Relaxed crystal structures

SrYZr2N4 (R-3m), relaxed in r2SCAN:
{"group": "R-3m", "cell": {"a": 3.345, "c": 34.258}, "sites": [["Sr", "3a", 0, 0, 0], ["Y", "3b", 0, 0, 0.5], ["Zr", "6c", 0, 0, 0.2477], ["N", "6c", 0, 0, 0.124], ["N", "6c", 0, 0, 0.3857]]}

Li2YZr2N4 (R-3m), relaxed in r2SCAN:
{"group": "R-3m", "cell": {"a": 3.301, "c": 32.835}, "sites": [["Y", "3a", 0, 0, 0], ["Zr", "6c", 0, 0, 0.4178], ["Li", "6c", 0, 0, 0.1858], ["N", "6c", 0, 0, 0.1211], ["N", "6c", 0, 0, 0.2876]]}

LiY2MgZrN4 (R3m), relaxed in r2SCAN:
{"group": "R3m", "cell": {"a": 3.387, "c": 33.867}, "sites": [["Zr", "3a", 0, 0, 0], ["Y", "3a", 0, 0, 0.4131], ["Y", "3a", 0, 0, 0.5851], ["Li", "3a", 0, 0, 0.1936], ["Mg", "3a", 0, 0, 0.8161], ["N", "3a", 0, 0, 0.1242], ["N", "3a", 0, 0, 0.8785], ["N", "3a", 0, 0, 0.2962], ["N", "3a", 0, 0, 0.7043]]}

Li4Y2Zr3N7 (P-3m1), relaxed in r2SCAN:
{"group": "P-3m1", "cell": {"a": 3.316, "c": 19.213}, "sites": [["Zr", "1a", 0, 0, 0], ["Zr", "2c", 0, 0, 0.2805], ["Y", "2d", "1/3", "2/3", 0.5735], ["Li", "2d", "1/3", "2/3", 0.892], ["Li", "2d", "1/3", "2/3", 0.1729], ["N", "2d", "1/3", "2/3", 0.0624], ["N", "2d", "1/3", "2/3", 0.7818], ["N", "2d", "1/3", "2/3", 0.3468], ["N", "1b", 0, 0, 0.5]]}

Li2Y2MgZr3N7 (R3m), relaxed in r2SCAN:
{"group": "R3m", "cell": {"a": 3.296, "c": 56.796}, "sites": [["Zr", "3a", 0, 0, 0], ["Zr", "3a", 0, 0, 0.7558], ["Zr", "3a", 0, 0, 0.9048], ["Y", "3a", 0, 0, 0.1387], ["Y", "3a", 0, 0, 0.5219], ["Mg", "3a", 0, 0, 0.3779], ["Li", "3a", 0, 0, 0.2747], ["Li", "3a", 0, 0, 0.6301], ["N", "3a", 0, 0, 0.6878], ["N", "3a", 0, 0, 0.0682], ["N", "3a", 0, 0, 0.4451], ["N", "3a", 0, 0, 0.8303], ["N", "3a", 0, 0, 0.2156], ["N", "3a", 0, 0, 0.5926], ["N", "3a", 0, 0, 0.312]]}

Li2Y2MgHfZr2N7 (R3m), relaxed in r2SCAN:
{"group": "R3m", "cell": {"a": 3.286, "c": 56.788}, "sites": [["Hf", "3a", 0, 0, 0], ["Zr", "3a", 0, 0, 0.7558], ["Zr", "3a", 0, 0, 0.905], ["Y", "3a", 0, 0, 0.1387], ["Y", "3a", 0, 0, 0.522], ["Mg", "3a", 0, 0, 0.3778], ["Li", "3a", 0, 0, 0.2749], ["Li", "3a", 0, 0, 0.6303], ["N", "3a", 0, 0, 0.6875], ["N", "3a", 0, 0, 0.068], ["N", "3a", 0, 0, 0.445], ["N", "3a", 0, 0, 0.8304], ["N", "3a", 0, 0, 0.2158], ["N", "3a", 0, 0, 0.5929], ["N", "3a", 0, 0, 0.3124]]}

NaLi2Y2Zr4N8 (P3m1), relaxed in PBEsol:
{"group": "P3m1", "cell": {"a": 3.292, "c": 22.082}, "sites": [["Zr", "1a", 0, 0, 0], ["Zr", "1b", "1/3", "2/3", 0.2478], ["Zr", "1c", "2/3", "1/3", 0.5014], ["Zr", "1a", 0, 0, 0.7507], ["Y", "1a", 0, 0, 0.3758], ["Y", "1b", "1/3", "2/3", 0.6239], ["Na", "1c", "2/3", "1/3", 0.1201], ["Li", "1c", "2/3", "1/3", 0.8477], ["Li", "1b", "1/3", "2/3", 0.9085], ["N", "1b", "1/3", "2/3", 0.0463], ["N", "1a", 0, 0, 0.2064], ["N", "1c", "2/3", "1/3", 0.3142], ["N", "1b", "1/3", "2/3", 0.4435], ["N", "1a", 0, 0, 0.5584], ["N", "1c", "2/3", "1/3", 0.6911], ["N", "1b", "1/3", "2/3", 0.8002], ["N", "1c", "2/3", "1/3", 0.939]]}

Li2YZr2N4 (R-3m), relaxed in PBEsol:
{"group": "R-3m", "cell": {"a": 3.279, "c": 65.29}, "sites": [["Zr", "3a", 0, 0, 0], ["Zr", "3b", 0, 0, 0.5], ["Zr", "6c", 0, 0, 0.0826], ["Y", "6c", 0, 0, 0.2084], ["Li", "6c", 0, 0, 0.3017], ["Li", "6c", 0, 0, 0.3844], ["N", "6c", 0, 0, 0.3517], ["N", "6c", 0, 0, 0.2691], ["N", "6c", 0, 0, 0.4353], ["N", "6c", 0, 0, 0.1473]]}

Li2Y2MgHfZr3N8 (P3m1), relaxed in PBEsol:
{"group": "P3m1", "cell": {"a": 3.257, "c": 21.463}, "sites": [["Hf", "1a", 0, 0, -0.0003], ["Zr", "1b", "1/3", "2/3", 0.2349], ["Zr", "1c", "2/3", "1/3", 0.4915], ["Zr", "1a", 0, 0, 0.748], ["Y", "1a", 0, 0, 0.3641], ["Y", "1b", "1/3", "2/3", 0.6188], ["Mg", "1c", "2/3", "1/3", 0.1171], ["Li", "1c", "2/3", "1/3", 0.8444], ["Li", "1b", "1/3", "2/3", 0.9037], ["N", "1b", "1/3", "2/3", 0.0548], ["N", "1a", 0, 0, 0.1792], ["N", "1c", "2/3", "1/3", 0.2941], ["N", "1b", "1/3", "2/3", 0.4324], ["N", "1a", 0, 0, 0.5506], ["N", "1c", "2/3", "1/3", 0.689], ["N", "1b", "1/3", "2/3", 0.8042], ["N", "1c", "2/3", "1/3", 0.9442]]}

Li3Y2Zr5N9 (R3m), relaxed in PBEsol:
{"group": "R3m", "cell": {"a": 3.272, "c": 72.391}, "sites": [["Zr", "3a", 0, 0, 0], ["Zr", "3a", 0, 0, 0.4006], ["Zr", "3a", 0, 0, 0.1058], ["Zr", "3a", 0, 0, 0.5146], ["Zr", "3a", 0, 0, 0.9243], ["Y", "3a", 0, 0, 0.8101], ["Y", "3a", 0, 0, 0.2189], ["Li", "3a", 0, 0, 0.6977], ["Li", "3a", 0, 0, 0.6204], ["Li", "3a", 0, 0, 0.3054], ["N", "3a", 0, 0, 0.3482], ["N", "3a", 0, 0, 0.0552], ["N", "3a", 0, 0, 0.7548], ["N", "3a", 0, 0, 0.4562], ["N", "3a", 0, 0, 0.1638], ["N", "3a", 0, 0, 0.8655], ["N", "3a", 0, 0, 0.5728], ["N", "3a", 0, 0, 0.273], ["N", "3a", 0, 0, 0.6485]]}

Li2Y2MgHfZr3N8 (P3m1), relaxed in r2SCAN:
{"group": "P3m1", "cell": {"a": 3.278, "c": 21.571}, "sites": [["Hf", "1a", 0, 0, -0.0005], ["Zr", "1b", "1/3", "2/3", 0.2344], ["Zr", "1c", "2/3", "1/3", 0.4917], ["Zr", "1a", 0, 0, 0.7489], ["Y", "1a", 0, 0, 0.3641], ["Y", "1b", "1/3", "2/3", 0.6192], ["Mg", "1c", "2/3", "1/3", 0.1167], ["Li", "1c", "2/3", "1/3", 0.8454], ["Li", "1b", "1/3", "2/3", 0.9036], ["N", "1b", "1/3", "2/3", 0.0544], ["N", "1a", 0, 0, 0.1787], ["N", "1c", "2/3", "1/3", 0.2936], ["N", "1b", "1/3", "2/3", 0.4324], ["N", "1a", 0, 0, 0.551], ["N", "1c", "2/3", "1/3", 0.6898], ["N", "1b", "1/3", "2/3", 0.805], ["N", "1c", "2/3", "1/3", 0.9442]]}

Li2Y2MgHfZr3N8 (Cm), relaxed in r2SCAN:
{"group": "Cm", "cell": {"a": 5.672, "b": 9.821, "c": 21.712, "beta": 89.98}, "sites": [["Hf", "2a", 0.0022, 0, -0.0009], ["Hf", "4b", -0.0012, 0.3345, -0.0009], ["N", "2a", 0.662, 0, 0.056], ["N", "4b", 0.6688, 0.3355, 0.056], ["Mg", "2a", 0.3337, 0, 0.1258], ["Y", "4b", 0.333, 0.3332, 0.1255], ["N", "2a", 0.0072, 0, 0.1895], ["N", "4b", -0.0039, 0.337, 0.1898], ["Zr", "2a", 0.6667, 0, 0.2492], ["Zr", "4b", 0.6666, 0.3362, 0.2492], ["N", "2a", 0.3268, 0, 0.3083], ["N", "4b", 0.3364, 0.3364, 0.3079], ["Mg", "2a", 0, 0, 0.3743], ["Y", "4b", 0, 0.3332, 0.3742], ["N", "2a", 0.6728, 0, 0.4405], ["N", "4b", 0.6638, 0.3362, 0.4408], ["Zr", "2a", 0.3334, 0, 0.4995], ["Zr", "4b", 0.3333, 0.3361, 0.4995], ["N", "2a", -0.0065, 0, 0.5586], ["N", "4b", 0.0037, 0.3367, 0.5583], ["Mg", "2a", 0.6665, 0, 0.6241], ["Y", "4b", 0.6671, 0.3332, 0.6238], ["N", "2a", 0.3386, 0, 0.6917], ["N", "4b", 0.331, 0.3358, 0.6918], ["Zr", "2a", -0.0019, 0, 0.7501], ["Zr", "4b", 0.0013, 0.3344, 0.7502], ["N", "2a", 0.667, 0, 0.8066], ["N", "4b", 0.6669, 0.3333, 0.8062], ["Li", "2a", 0.3326, 0, 0.8456], ["Li", "4b", 0.3338, 0.3329, 0.8455], ["Li", "2a", 0.6677, 0, 0.9037], ["Li", "4b", 0.6661, 0.3328, 0.9037], ["N", "2a", 0.3331, 0, 0.9446], ["N", "4b", 0.3332, 0.3333, 0.9449]]}

Li2Y2MgHfZr3N8 (P1), relaxed in r2SCAN:
{"group": "P1", "cell": {"a": 5.683, "b": 5.695, "c": 8.108, "alpha": 88.09, "beta": 88.66, "gamma": 120.55}, "sites": [["Mg", "1a", -0.0009, 0.006, -0.0009], ["Y", "1a", 0.3413, 0.666, 0], ["Y", "1a", 0.6605, 0.3451, -0.0005], ["N", "1a", 0.3376, -0.0207, 0.1767], ["N", "1a", -0.0233, 0.341, 0.177], ["N", "1a", 0.6901, 0.6934, 0.1765], ["Li", "1a", 0.321, 0.3264, 0.3192], ["Zr", "1a", 0.6398, -0.0137, 0.3287], ["Zr", "1a", -0.0168, 0.6417, 0.3274], ["N", "1a", 0.3023, 0.7021, 0.5015], ["N", "1a", 0.7024, 0.304, 0.5002], ["Li", "1a", 0.6776, 0.6856, 0.6801], ["Zr", "1a", 0.3627, 0.0237, 0.6716], ["Hf", "1a", 0.0189, 0.3688, 0.6731], ["N", "1a", 0.6667, 0.0318, 0.8229], ["N", "1a", 0.0248, 0.6667, 0.8207], ["N", "1a", 0.3094, 0.3162, 0.8213]]}
